Relaxed structures from a DFT study of an adatom of Bi on free-standing monolayer 1T-ZrSe2

They can include metastable forms and reference structures, such as a clean host or a free molecule. Learned potentials proposed many of the starting structures, and made any amorphous part.

A slab (BiSe72Zr36, charge +1, net moment 2 μB), relaxed in r2SCAN+rVV10:
109
Lattice="22.7573 0 0 -11.3786 19.7084 0 0 0 19" pbc="T T F"
Se 1.897 1.092 6.66
Se 5.77 1.142 6.671
Se 20.78 1.142 6.67
Se -0.022 4.389 6.707
Se 3.815 4.389 6.708
Se -1.912 7.663 6.736
Se 1.896 7.668 6.716
Se 5.705 7.664 6.738
Se -3.803 10.937 6.737
Se -0.003 10.948 6.725
Se 3.796 10.948 6.726
Se 7.595 10.936 6.739
Se 13.274 14.141 6.674
Se -5.694 14.211 6.709
Se -1.894 14.233 6.716
Se 1.897 14.238 6.726
Se 5.687 14.232 6.718
Se 9.486 14.211 6.71
Se -7.591 17.521 6.665
Se -3.775 17.533 6.709
Se 0.006 17.533 6.738
Se 3.786 17.533 6.738
Se 7.568 17.533 6.709
Se 11.382 17.519 6.662
Se 9.503 1.112 6.753
Se 13.275 1.111 6.766
Se 17.046 1.111 6.753
Se 7.61 4.39 6.753
Se 11.387 4.385 6.783
Se 15.162 4.385 6.783
Se 18.939 4.39 6.752
Se 9.496 7.657 6.767
Se 13.274 7.655 6.784
Se 17.053 7.657 6.765
Se 11.382 10.923 6.755
Se 15.167 10.923 6.754
Zr 3.901 0.062 8.12
Zr 22.652 0.061 8.116
Zr 13.274 16.299 8.123
Zr 1.896 3.298 8.229
Zr -5.678 16.416 8.231
Zr 9.47 16.418 8.233
Zr 11.39 0.002 8.322
Zr 15.158 0.002 8.323
Zr 18.92 -0.001 8.303
Zr -1.917 3.324 8.302
Zr 5.709 3.324 8.304
Zr 9.494 3.292 8.342
Zr 17.056 3.292 8.341
Zr -3.801 6.58 8.321
Zr 0.003 6.581 8.277
Zr 3.789 6.58 8.278
Zr 7.593 6.58 8.323
Zr -5.685 9.843 8.322
Zr 9.477 9.843 8.324
Zr 13.275 9.841 8.342
Zr -1.893 9.856 8.294
Zr 1.897 9.858 8.288
Zr 5.686 9.856 8.297
Zr -7.561 13.101 8.306
Zr -3.781 13.136 8.278
Zr 0.005 13.136 8.287
Zr 3.79 13.137 8.289
Zr 7.575 13.136 8.279
Zr 11.354 13.102 8.306
Zr -1.888 16.415 8.278
Zr 1.897 16.42 8.296
Zr 5.681 16.417 8.279
Zr -3.749 19.706 8.304
Zr 13.275 3.289 8.355
Zr 11.382 6.568 8.356
Zr 15.168 6.568 8.355
Se -9.483 18.615 9.684
Se 0.01 2.152 9.791
Se 3.781 2.153 9.792
Se 1.895 5.452 9.83
Se -3.813 15.34 9.831
Se 7.605 15.341 9.831
Se -7.613 15.356 9.795
Se 11.405 15.357 9.795
Se -5.728 18.624 9.793
Se 9.521 18.625 9.792
Se 7.572 2.182 9.872
Se 11.375 2.179 9.906
Se 15.175 2.18 9.906
Se 18.978 2.182 9.871
Se -1.881 5.475 9.869
Se 5.673 5.476 9.87
Se 9.471 5.477 9.906
Se 13.275 5.475 9.923
Se 17.079 5.477 9.905
Se -3.782 8.766 9.881
Se 0.004 8.755 9.854
Se 3.787 8.755 9.855
Se 7.574 8.766 9.884
Se 11.371 8.767 9.907
Se 15.179 8.768 9.905
Se 1.895 12.044 9.855
Se -5.68 12.057 9.871
Se -1.898 12.051 9.854
Se 5.69 12.051 9.856
Se 9.473 12.057 9.872
Se 13.275 12.059 9.873
Se -0.007 15.326 9.855
Se 3.799 15.327 9.855
Se -1.904 18.599 9.87
Se 1.896 18.601 9.883
Se 5.697 18.6 9.87
Bi -9.513 18.656 12.34

A slab (BiSe72Zr36, charge +2, net moment 1 μB), relaxed in HSE06:
109
Lattice="22.7534 0 0 -11.3767 19.705 0 0 0 19" pbc="T T F"
Se 1.88 1.085 7.247
Se 5.731 1.142 7.228
Se 9.485 1.12 7.248
Se 13.269 1.12 7.248
Se 17.024 1.143 7.229
Se 20.873 1.086 7.247
Se 3.855 4.392 7.226
Se 18.899 4.391 7.229
Se -1.908 7.647 7.209
Se 1.907 7.648 7.208
Se 5.713 7.655 7.246
Se 17.041 7.654 7.248
Se -3.807 10.939 7.203
Se 0 10.942 7.18
Se 3.807 10.939 7.201
Se 7.605 10.93 7.246
Se 15.15 10.93 7.248
Se -5.708 14.231 7.21
Se -1.902 14.235 7.181
Se 1.901 14.235 7.181
Se 5.707 14.23 7.208
Se 9.501 14.17 7.227
Se 13.253 14.17 7.227
Se -3.801 17.533 7.21
Se 0 17.533 7.203
Se 3.801 17.534 7.21
Se 11.376 17.534 7.247
Se -0.001 4.325 7.26
Se 7.604 4.389 7.276
Se 11.378 4.392 7.286
Se 15.152 4.389 7.278
Se 9.494 7.656 7.285
Se 13.262 7.656 7.286
Se 11.378 10.925 7.277
Se -7.632 17.543 7.263
Se 7.631 17.543 7.26
Zr 3.904 0.078 8.723
Zr 18.851 0.074 8.725
Zr 2.018 3.344 8.721
Zr 20.738 3.342 8.724
Zr -1.889 9.863 8.747
Zr 1.889 9.863 8.746
Zr -3.78 13.138 8.748
Zr 0 13.137 8.741
Zr 3.78 13.138 8.747
Zr 9.49 16.286 8.722
Zr 13.262 16.285 8.722
Zr -1.891 16.41 8.747
Zr 1.89 16.41 8.748
Zr -0.001 0 8.751
Zr -3.803 6.615 8.804
Zr 0 6.581 8.764
Zr 3.804 6.616 8.802
Zr 7.602 6.585 8.849
Zr 9.474 9.829 8.849
Zr -5.683 9.855 8.787
Zr 5.684 9.855 8.785
Zr -7.548 13.102 8.804
Zr 7.549 13.103 8.802
Zr -5.68 16.416 8.766
Zr 5.678 16.415 8.765
Zr -3.744 19.691 8.804
Zr 0.001 19.7 8.787
Zr 3.746 19.691 8.805
Zr 5.765 3.329 8.862
Zr 9.504 3.29 8.85
Zr 13.251 3.29 8.852
Zr 16.99 3.327 8.865
Zr 11.377 6.568 8.875
Zr 15.153 6.584 8.851
Zr 13.28 9.829 8.851
Zr 11.376 13.048 8.863
Se -1.901 5.471 10.332
Se 1.902 5.471 10.331
Se 0 8.759 10.318
Se 3.774 8.776 10.349
Se -1.89 12.045 10.31
Se 1.89 12.045 10.31
Se 5.663 12.048 10.349
Se -7.591 15.323 10.333
Se -3.791 15.326 10.319
Se 0 15.32 10.311
Se 3.791 15.325 10.318
Se 7.59 15.322 10.331
Se -5.688 18.618 10.333
Se 5.689 18.616 10.333
Se 3.794 2.192 10.355
Se 7.595 2.173 10.396
Se 11.377 2.163 10.398
Se 15.159 2.172 10.398
Se 18.962 2.189 10.357
Se 0.003 2.343 10.424
Se 5.679 5.492 10.395
Se 9.476 5.472 10.419
Se 13.278 5.471 10.421
Se 17.076 5.491 10.397
Se -3.774 8.776 10.351
Se 7.562 8.771 10.396
Se 11.377 8.763 10.42
Se 15.192 8.771 10.398
Se -5.663 12.048 10.351
Se 9.46 12.041 10.396
Se 13.293 12.041 10.397
Se 11.376 15.325 10.356
Se -9.35 18.534 10.425
Se 9.348 18.532 10.424
Se -1.889 18.586 10.351
Se 1.89 18.586 10.351
Bi 0.002 -0.001 11.82

A slab (BiSe72Zr36, charge +1), relaxed in HSE06:
109
Lattice="22.7534 0 0 -11.3767 19.705 0 0 0 19" pbc="T T F"
Se 5.695 1.126 7.23
Se 9.477 1.11 7.206
Se 13.276 1.11 7.206
Se 17.06 1.125 7.232
Se 3.823 4.37 7.228
Se 7.584 4.378 7.234
Se 11.378 4.386 7.227
Se 15.172 4.377 7.236
Se 18.933 4.368 7.232
Se -1.898 7.644 7.186
Se 1.897 7.644 7.184
Se 5.701 7.653 7.202
Se 9.488 7.659 7.225
Se 13.267 7.659 7.227
Se 17.053 7.653 7.205
Se -3.801 10.943 7.166
Se -0.001 10.941 7.151
Se 3.801 10.943 7.164
Se 7.6 10.942 7.202
Se 11.377 10.949 7.233
Se 15.154 10.943 7.205
Se -5.707 14.241 7.188
Se -1.903 14.236 7.153
Se 1.901 14.236 7.151
Se 5.705 14.24 7.185
Se 9.503 14.21 7.227
Se 13.249 14.21 7.229
Se -3.809 17.528 7.189
Se -0.001 17.526 7.167
Se 3.808 17.528 7.187
Se 1.84 1.063 7.312
Se 20.912 1.063 7.313
Se -0.001 4.333 7.252
Se -7.627 17.54 7.258
Se 7.624 17.54 7.253
Se 11.377 17.58 7.313
Zr -5.685 9.853 8.742
Zr -1.893 9.859 8.719
Zr 1.893 9.859 8.718
Zr 5.685 9.854 8.739
Zr -3.786 13.137 8.721
Zr 0 13.137 8.707
Zr 3.785 13.137 8.718
Zr -1.893 16.415 8.721
Zr 1.892 16.415 8.72
Zr 0.001 19.702 8.743
Zr 3.855 0.056 8.758
Zr 18.903 0.05 8.762
Zr 1.971 3.312 8.756
Zr 5.738 3.314 8.836
Zr 9.496 3.286 8.79
Zr 13.259 3.286 8.791
Zr 17.018 3.311 8.839
Zr 20.785 3.31 8.761
Zr -3.792 6.595 8.772
Zr 0 6.576 8.764
Zr 3.793 6.596 8.769
Zr 7.594 6.581 8.788
Zr 11.377 6.568 8.804
Zr 15.161 6.579 8.791
Zr 9.475 9.839 8.788
Zr 13.279 9.838 8.79
Zr -7.56 13.12 8.773
Zr 7.561 13.122 8.769
Zr 11.376 13.078 8.835
Zr 9.495 16.342 8.756
Zr 13.255 16.339 8.757
Zr -5.684 16.418 8.768
Zr 5.682 16.417 8.765
Zr -3.766 19.692 8.774
Zr 3.769 19.692 8.773
Zr -0.003 0.002 8.97
Se 11.377 2.171 10.341
Se -1.908 5.505 10.332
Se 1.91 5.505 10.329
Se -3.781 8.781 10.311
Se 0 8.775 10.295
Se 3.781 8.781 10.309
Se 7.568 8.768 10.339
Se 15.185 8.767 10.341
Se -5.664 12.04 10.312
Se -1.889 12.046 10.279
Se 1.889 12.046 10.278
Se 5.663 12.04 10.309
Se -7.567 15.299 10.332
Se -3.778 15.318 10.298
Se 0 15.319 10.279
Se 3.777 15.317 10.296
Se 7.565 15.298 10.329
Se -5.657 18.609 10.332
Se -1.882 18.59 10.313
Se 1.882 18.589 10.312
Se 5.656 18.606 10.333
Se 3.801 2.197 10.373
Se 7.604 2.179 10.358
Se 15.15 2.177 10.359
Se 18.954 2.194 10.377
Se 5.687 5.498 10.356
Se 9.479 5.474 10.354
Se 13.274 5.473 10.356
Se 17.067 5.497 10.359
Se 11.376 8.759 10.354
Se 9.459 12.031 10.356
Se 13.292 12.031 10.357
Se 11.375 15.314 10.373
Se 0.004 2.44 10.486
Se -9.268 18.487 10.489
Se 9.267 18.481 10.487
Bi -11.37 19.7 11.849

A slab (BiSe72Zr36, charge +1, net moment 2 μB), relaxed in HSE06:
109
Lattice="22.7534 0 0 -11.3767 19.705 0 0 0 19" pbc="T T F"
Se 5.757 1.135 6.649
Se 20.788 1.136 6.646
Se 13.272 14.152 6.648
Se 1.897 1.082 6.653
Se 9.497 1.11 6.71
Se 13.273 1.11 6.717
Se 17.048 1.11 6.709
Se -0.019 4.385 6.673
Se 3.812 4.385 6.674
Se 7.605 4.387 6.71
Se 11.384 4.384 6.734
Se 15.161 4.384 6.734
Se 18.94 4.387 6.709
Se -1.91 7.662 6.693
Se 1.896 7.666 6.675
Se 5.702 7.662 6.694
Se 9.493 7.657 6.718
Se 13.273 7.655 6.734
Se 17.053 7.657 6.717
Se -3.801 10.938 6.693
Se -0.002 10.947 6.681
Se 3.795 10.947 6.682
Se 7.593 10.937 6.694
Se 11.381 10.925 6.71
Se 15.165 10.926 6.71
Se -5.694 14.213 6.675
Se -1.895 14.231 6.675
Se 1.896 14.235 6.682
Se 5.687 14.231 6.676
Se 9.486 14.212 6.674
Se -7.597 17.523 6.656
Se -3.778 17.531 6.675
Se 0.005 17.529 6.694
Se 3.787 17.529 6.694
Se 7.57 17.53 6.674
Se 11.388 17.522 6.653
Zr 3.901 0.064 8.119
Zr 22.644 0.063 8.115
Zr 13.272 16.294 8.118
Zr 1.896 3.297 8.198
Zr 0.004 6.58 8.235
Zr 3.788 6.58 8.235
Zr -1.892 9.855 8.247
Zr 1.896 9.858 8.242
Zr 5.684 9.855 8.248
Zr -3.78 13.135 8.235
Zr 0.004 13.135 8.242
Zr 3.789 13.135 8.242
Zr 7.573 13.135 8.236
Zr -5.677 16.415 8.2
Zr -1.888 16.413 8.235
Zr 1.896 16.417 8.247
Zr 5.681 16.413 8.236
Zr 9.47 16.415 8.199
Zr 7.632 -0.001 8.266
Zr 11.39 0.002 8.273
Zr 15.155 0.002 8.273
Zr 18.914 0 8.263
Zr -1.918 3.327 8.263
Zr 5.711 3.326 8.265
Zr 9.493 3.292 8.293
Zr 13.273 3.289 8.302
Zr 17.053 3.292 8.292
Zr -3.8 6.58 8.272
Zr 7.592 6.58 8.273
Zr 11.38 6.567 8.303
Zr 15.165 6.567 8.303
Zr -5.682 9.841 8.273
Zr 9.475 9.841 8.274
Zr 13.273 9.839 8.294
Zr -7.559 13.097 8.265
Zr 11.351 13.096 8.265
Se -9.482 18.611 9.69
Se 0.006 2.165 9.763
Se 3.786 2.167 9.766
Se 7.578 2.187 9.828
Se 18.968 2.186 9.826
Se -1.883 5.479 9.823
Se 1.896 5.459 9.788
Se 5.675 5.48 9.824
Se -3.781 8.764 9.831
Se 0.004 8.756 9.805
Se 3.787 8.756 9.806
Se 7.574 8.764 9.832
Se -1.896 12.048 9.806
Se 1.896 12.043 9.806
Se 5.688 12.048 9.806
Se 13.273 12.05 9.827
Se -5.677 12.051 9.824
Se 9.469 12.051 9.824
Se -7.603 15.343 9.765
Se -3.806 15.335 9.789
Se -0.004 15.324 9.806
Se 3.796 15.324 9.806
Se 7.598 15.335 9.789
Se 11.394 15.343 9.765
Se -5.712 18.619 9.766
Se -1.897 18.597 9.824
Se 1.896 18.599 9.831
Se 5.691 18.598 9.823
Se 9.504 18.619 9.763
Se 11.375 2.18 9.852
Se 15.17 2.181 9.852
Se 9.471 5.478 9.852
Se 13.273 5.474 9.866
Se 17.074 5.478 9.852
Se 11.369 8.764 9.852
Se 15.177 8.764 9.852
Bi -9.501 18.637 12.354

A slab (BiSe72Zr36, net moment 1 μB), relaxed in HSE06:
109
Lattice="22.7534 0 0 -11.3767 19.705 0 0 0 19" pbc="T T F"
Se 9.476 1.098 7.034
Se 13.277 1.106 7.045
Se 7.577 4.364 7.047
Se 11.383 4.379 7.046
Se -1.894 7.641 7.032
Se 1.89 7.639 7.019
Se 5.693 7.65 7.015
Se 9.49 7.658 7.031
Se 13.276 7.658 7.046
Se 17.057 7.654 7.044
Se -3.797 10.945 7.006
Se 0.002 10.94 6.989
Se 3.797 10.945 6.989
Se 7.598 10.95 7.015
Se 11.386 10.962 7.045
Se 15.164 10.95 7.033
Se -5.697 14.243 7.031
Se -1.901 14.234 6.996
Se 1.903 14.234 6.989
Se 5.706 14.249 7.019
Se -3.806 17.517 7.031
Se -0.001 17.521 7.007
Se 3.812 17.524 7.032
Se 5.668 1.088 7.081
Se 17.064 1.125 7.092
Se 0.001 4.326 7.107
Se 3.801 4.352 7.068
Se 15.187 4.369 7.083
Se 18.933 4.365 7.091
Se 9.507 14.24 7.067
Se 13.269 14.255 7.081
Se -7.602 17.526 7.083
Se 7.627 17.54 7.103
Se 1.794 1.021 7.259
Se 20.968 1.031 7.297
Se 11.389 17.642 7.258
Zr 0.004 13.134 8.545
Zr 18.9 0.033 8.63
Zr 1.954 3.268 8.632
Zr 5.712 3.281 8.647
Zr 9.483 3.283 8.602
Zr 13.258 3.286 8.621
Zr 20.791 3.322 8.628
Zr -3.79 6.599 8.615
Zr 0.013 6.566 8.619
Zr 3.79 6.571 8.597
Zr 7.582 6.574 8.587
Zr 11.37 6.573 8.611
Zr 15.16 6.58 8.621
Zr -5.689 9.864 8.579
Zr -1.888 9.857 8.557
Zr 1.904 9.851 8.554
Zr 5.692 9.852 8.556
Zr 9.475 9.854 8.586
Zr 13.274 9.852 8.601
Zr -7.577 13.146 8.6
Zr -3.788 13.138 8.568
Zr 3.799 13.131 8.555
Zr 7.584 13.141 8.595
Zr 11.389 13.121 8.644
Zr -5.692 16.423 8.617
Zr -1.895 16.417 8.568
Zr 1.897 16.412 8.558
Zr 5.697 16.41 8.62
Zr 9.522 16.387 8.634
Zr -3.796 19.693 8.6
Zr -0.009 19.7 8.58
Zr 3.769 19.687 8.613
Zr 17.027 3.304 8.71
Zr -9.48 16.421 8.673
Zr -7.583 19.703 8.671
Zr -11.371 19.702 9.105
Se -3.782 8.787 10.149
Se 0.006 8.782 10.135
Se 3.793 8.779 10.13
Se 7.576 8.763 10.142
Se -5.668 12.04 10.147
Se -1.883 12.043 10.119
Se 1.896 12.042 10.111
Se 5.671 12.031 10.129
Se -3.768 15.312 10.143
Se 0.006 15.314 10.119
Se 3.774 15.309 10.136
Se -1.884 18.593 10.147
Se 1.877 18.587 10.149
Se 3.823 2.207 10.236
Se 7.605 2.179 10.179
Se 11.369 2.176 10.166
Se 15.137 2.175 10.205
Se 18.957 2.192 10.248
Se -1.913 5.529 10.189
Se 1.921 5.527 10.182
Se 5.698 5.493 10.167
Se 9.476 5.475 10.16
Se 13.264 5.479 10.178
Se 17.061 5.508 10.204
Se 11.373 8.762 10.16
Se 15.177 8.772 10.165
Se 9.469 12.026 10.166
Se 13.291 12.03 10.178
Se -7.544 15.293 10.198
Se 7.55 15.278 10.182
Se 11.377 15.292 10.235
Se -5.639 18.592 10.198
Se 5.631 18.596 10.19
Se -9.297 18.505 10.349
Se 0.015 2.517 10.382
Se 9.205 18.434 10.382
Bi 22.131 0.377 12.011

A slab (BiSe72Zr36, net moment 1 μB), relaxed in HSE06:
109
Lattice="22.7534 0 0 -11.3767 19.705 0 0 0 19" pbc="T T F"
Se 9.473 1.097 6.94
Se 5.687 7.655 6.941
Se -3.792 10.948 6.938
Se 0.001 10.944 6.926
Se 3.796 10.946 6.927
Se -1.899 14.234 6.926
Se 1.904 14.236 6.92
Se 0 17.519 6.926
Se 5.66 1.087 6.992
Se 13.28 1.105 6.952
Se 17.066 1.136 6.994
Se -0.004 4.352 7.007
Se 3.771 4.358 6.993
Se 7.568 4.37 6.956
Se 11.38 4.384 6.953
Se 15.186 4.378 6.985
Se 18.97 4.366 7.021
Se 1.887 7.647 6.951
Se -1.889 7.65 6.96
Se 9.487 7.664 6.954
Se 13.276 7.665 6.964
Se 17.066 7.659 6.966
Se 7.597 10.948 6.953
Se 11.385 10.963 6.987
Se 15.165 10.95 6.967
Se -5.696 14.244 6.96
Se 5.709 14.247 6.959
Se 9.516 14.212 6.995
Se 13.265 14.245 7.022
Se -7.609 17.525 7.007
Se -3.81 17.516 6.951
Se 3.816 17.526 6.958
Se 7.642 17.548 7.072
Se 1.772 1.023 7.199
Se 20.971 1.033 7.22
Se 11.38 17.645 7.22
Zr 11.358 0.003 8.49
Zr 18.884 0.088 8.543
Zr 5.686 3.282 8.55
Zr 9.474 3.281 8.504
Zr 13.262 3.288 8.525
Zr -3.775 6.58 8.53
Zr 0.008 6.562 8.545
Zr 3.779 6.556 8.516
Zr 7.578 6.564 8.505
Zr 11.37 6.565 8.525
Zr 15.166 6.582 8.53
Zr 5.681 9.835 8.491
Zr 9.478 9.842 8.526
Zr 13.283 9.843 8.531
Zr -5.678 9.858 8.507
Zr -1.89 9.855 8.498
Zr 1.898 9.851 8.491
Zr -7.566 13.145 8.531
Zr -3.787 13.141 8.499
Zr 0 13.136 8.48
Zr 3.789 13.136 8.485
Zr 7.562 13.108 8.539
Zr 9.518 16.309 8.543
Zr -5.69 16.431 8.545
Zr -1.897 16.423 8.491
Zr 1.894 16.419 8.484
Zr -3.809 19.7 8.516
Zr 3.757 19.7 8.538
Zr 3.777 0.01 8.588
Zr -1.893 3.293 8.6
Zr 1.897 3.264 8.589
Zr 17.047 3.327 8.602
Zr 11.405 13.099 8.603
Zr -9.471 16.418 8.601
Zr 5.691 16.423 8.553
Zr -0.001 -0.001 9.074
Se 1.896 12.047 10.046
Se 0.005 15.323 10.046
Se 7.6 2.187 10.083
Se 11.366 2.182 10.07
Se 15.138 2.191 10.105
Se -1.903 5.53 10.128
Se 1.912 5.525 10.118
Se 5.693 5.488 10.084
Se 9.475 5.47 10.072
Se 13.268 5.477 10.086
Se 17.064 5.509 10.119
Se -3.782 8.781 10.077
Se 0.006 8.783 10.069
Se 3.792 8.773 10.062
Se 7.573 8.752 10.071
Se 11.377 8.751 10.087
Se 15.181 8.764 10.091
Se -5.663 12.039 10.077
Se -1.883 12.049 10.054
Se 5.666 12.029 10.068
Se 9.466 12.014 10.107
Se 13.302 12.023 10.12
Se -7.538 15.292 10.128
Se -3.767 15.319 10.069
Se 3.772 15.315 10.067
Se 7.558 15.274 10.108
Se -5.635 18.599 10.118
Se -1.883 18.602 10.061
Se 1.874 18.598 10.067
Se 5.629 18.615 10.108
Se 3.826 2.209 10.154
Se 18.931 2.202 10.174
Se 11.372 15.294 10.175
Se 0.004 2.44 10.292
Se 9.199 18.448 10.286
Se -9.261 18.489 10.292
Bi 10.878 19.417 12.08

A slab (BiSe72Zr36, net moment 3 μB), relaxed in HSE06:
109
Lattice="22.7534 0 0 -11.3767 19.705 0 0 0 19" pbc="T T F"
Se 5.705 1.117 7.019
Se 9.486 1.106 7.039
Se 13.282 1.103 7.046
Se 0 4.356 7.036
Se 3.819 4.382 7.019
Se 18.928 4.391 7.027
Se -1.905 7.656 7.026
Se 1.902 7.657 7.02
Se 5.701 7.662 7.038
Se 17.053 7.658 7.044
Se -3.798 10.944 7.025
Se 0.004 10.947 7.017
Se 15.159 10.939 7.044
Se 3.801 10.95 7.028
Se 7.596 10.951 7.044
Se -5.698 14.228 7.026
Se -1.894 14.235 7.017
Se 1.904 14.236 7.026
Se 5.702 14.24 7.041
Se 13.267 14.197 7.026
Se -7.605 17.527 7.036
Se -3.794 17.524 7.02
Se 0.007 17.522 7.029
Se 3.806 17.523 7.041
Se 1.878 1.084 7.073
Se 17.073 1.107 7.06
Se 20.892 1.08 7.072
Se 7.589 4.382 7.053
Se 11.379 4.385 7.056
Se 15.169 4.382 7.062
Se 9.487 7.662 7.055
Se 13.27 7.661 7.064
Se 11.379 10.945 7.061
Se 9.495 14.232 7.058
Se 7.606 17.529 7.06
Se 11.381 17.554 7.072
Zr 20.776 3.311 8.544
Zr 13.256 16.336 8.543
Zr 3.835 0.043 8.568
Zr 7.592 0.001 8.595
Zr 11.379 0.002 8.595
Zr 18.953 0.018 8.615
Zr 1.955 3.3 8.567
Zr 5.695 3.289 8.628
Zr 9.477 3.284 8.613
Zr 13.26 3.283 8.619
Zr 17.035 3.287 8.64
Zr -3.795 6.59 8.607
Zr 0.002 6.552 8.575
Zr 3.796 6.574 8.594
Zr 7.582 6.565 8.613
Zr 11.373 6.566 8.629
Zr 15.161 6.57 8.626
Zr 1.897 9.848 8.581
Zr 9.473 9.842 8.617
Zr 13.27 9.846 8.625
Zr -5.688 9.852 8.595
Zr -1.887 9.855 8.576
Zr 5.691 9.854 8.594
Zr -7.567 13.122 8.606
Zr -3.786 13.143 8.576
Zr 0.005 13.14 8.582
Zr 3.795 13.138 8.592
Zr 7.581 13.139 8.61
Zr 11.364 13.109 8.638
Zr -5.701 16.43 8.574
Zr -1.899 16.424 8.581
Zr 1.898 16.423 8.593
Zr 5.697 16.425 8.609
Zr 9.493 16.405 8.614
Zr 3.792 19.7 8.612
Zr 11.371 19.701 8.667
Se 1.901 5.482 10.149
Se 0 8.752 10.138
Se -1.894 12.043 10.14
Se 1.894 12.04 10.145
Se -3.797 15.329 10.138
Se -0.003 15.325 10.145
Se -5.679 18.61 10.149
Se 3.788 2.187 10.183
Se 7.588 2.181 10.178
Se 11.375 2.179 10.175
Se 15.162 2.181 10.189
Se 18.961 2.205 10.183
Se 0.001 2.328 10.231
Se -1.898 5.469 10.152
Se 5.682 5.481 10.177
Se 9.474 5.47 10.182
Se 13.272 5.47 10.189
Se 17.07 5.483 10.181
Se -3.782 8.767 10.159
Se 3.787 8.762 10.154
Se 7.575 8.762 10.174
Se 11.373 8.759 10.188
Se 15.18 8.764 10.179
Se -5.675 12.046 10.159
Se 5.682 12.043 10.163
Se 9.47 12.04 10.187
Se 13.283 12.041 10.18
Se -7.59 15.326 10.151
Se 3.793 15.326 10.157
Se 7.587 15.327 10.179
Se 11.39 15.318 10.181
Se -9.36 18.543 10.231
Se -1.895 18.603 10.154
Se 1.894 18.604 10.163
Se 5.69 18.611 10.18
Se 9.446 18.59 10.224
Bi 0.436 0.253 11.983

A slab (BiSe72Zr36, charge -1, net moment 2 μB), relaxed in r2SCAN+rVV10:
109
Lattice="22.7573 0 0 -11.3786 19.7084 0 0 0 19" pbc="T T F"
Se 9.479 1.098 7.041
Se 13.277 1.105 7.05
Se 11.386 4.38 7.047
Se -1.893 7.645 7.037
Se 1.895 7.644 7.031
Se 5.698 7.653 7.022
Se 9.491 7.661 7.04
Se 13.28 7.659 7.046
Se 17.062 7.658 7.049
Se -3.796 10.948 7.021
Se 0.003 10.942 7.003
Se 3.799 10.947 7.005
Se 7.6 10.95 7.021
Se 15.168 10.952 7.037
Se -5.695 14.245 7.04
Se -1.9 14.237 7.014
Se 1.904 14.236 7.002
Se 5.706 14.248 7.029
Se -3.804 17.52 7.041
Se -0.001 17.523 7.022
Se 3.81 17.525 7.035
Se 5.673 1.091 7.087
Se 17.066 1.119 7.078
Se 0.003 4.336 7.106
Se 3.81 4.359 7.063
Se 7.582 4.368 7.056
Se 15.187 4.372 7.081
Se 18.94 4.369 7.077
Se 11.388 10.962 7.052
Se 9.506 14.237 7.061
Se 13.272 14.255 7.082
Se -7.598 17.529 7.086
Se 7.621 17.537 7.092
Se 1.81 1.031 7.233
Se 11.392 17.633 7.231
Se 20.957 1.041 7.266
Zr 18.908 0.03 8.63
Zr 1.965 3.282 8.627
Zr 9.491 3.286 8.615
Zr 13.268 3.286 8.627
Zr 20.792 3.32 8.629
Zr -3.793 6.594 8.624
Zr 0.013 6.562 8.627
Zr 3.798 6.576 8.61
Zr 7.589 6.573 8.6
Zr 11.378 6.572 8.619
Zr 15.167 6.576 8.627
Zr -5.69 9.862 8.593
Zr -1.888 9.853 8.576
Zr 1.906 9.851 8.573
Zr 5.699 9.854 8.574
Zr 9.483 9.854 8.597
Zr 13.278 9.851 8.612
Zr -7.579 13.144 8.612
Zr -3.788 13.139 8.587
Zr 0.006 13.137 8.566
Zr 3.802 13.134 8.573
Zr 7.588 13.142 8.606
Zr -5.693 16.426 8.629
Zr -1.893 16.421 8.588
Zr 1.902 16.418 8.576
Zr 5.704 16.417 8.624
Zr 9.517 16.387 8.63
Zr -3.791 19.7 8.615
Zr -0.003 19.706 8.595
Zr 3.777 19.696 8.62
Zr 3.799 0.001 8.678
Zr 5.716 3.282 8.658
Zr 17.039 3.298 8.702
Zr 11.392 13.127 8.651
Zr -9.482 16.422 8.674
Zr -11.367 19.706 9.041
Se -1.882 12.043 10.144
Se 1.9 12.043 10.134
Se 0.009 15.317 10.144
Se 3.824 2.207 10.245
Se 7.609 2.179 10.2
Se 11.379 2.176 10.181
Se 15.149 2.176 10.217
Se -1.911 5.521 10.199
Se 1.924 5.518 10.199
Se 5.703 5.491 10.183
Se 9.483 5.476 10.181
Se 13.273 5.477 10.189
Se 17.067 5.5 10.216
Se -3.782 8.782 10.169
Se 0.009 8.777 10.154
Se 3.796 8.778 10.154
Se 7.584 8.764 10.16
Se 11.379 8.762 10.179
Se 15.183 8.769 10.178
Se -5.669 12.041 10.165
Se 5.677 12.035 10.153
Se 9.476 12.03 10.179
Se 13.294 12.033 10.194
Se -7.55 15.299 10.213
Se -3.77 15.316 10.163
Se 3.783 15.314 10.152
Se 7.56 15.287 10.198
Se 11.381 15.297 10.241
Se -5.644 18.597 10.215
Se -1.882 18.597 10.167
Se 1.884 18.593 10.169
Se 5.642 18.601 10.198
Se 18.967 2.188 10.251
Se -9.317 18.519 10.339
Se 0.014 2.497 10.37
Se 9.225 18.453 10.37
Bi 22.186 0.365 11.998
